Relaxed structures: Fm-3m Cu(111) on Im-3m W(111)

3 cells of Cu(111) on 1 of W(111), with [11-2] along [10-1]; the film is strained by +2.2% and +2.2% in the plane and −1.4% along its normal. The learned potential PET-MAD placed the film on the substrate, for up to three pairs of terminations. DFT then relaxed up to 6 Å on each side of the interface, with the rest of the substrate held and the rest of the film rigid, and the same atoms of each slab alone.

The slab of Im-3m W(111) alone (W13), relaxed in r2SCAN+rVV10:
13
Lattice="4.4673 0 0 -2.2336 3.8688 0 0 0 24" pbc="T T F"
W -2.229 3.865 6.73
W 2.24 1.286 7.461
W 0.004 2.573 8.248
W -2.23 3.867 9.218
W 2.237 1.288 10.134
W 0.002 2.579 11.044
W 0 0 11.966
W 2.235 1.289 12.903
W -0.001 2.58 13.823
W 4.466 0.001 14.705
W 2.236 1.288 15.74
W -0.009 2.585 16.464
W 4.46 0.004 17.195
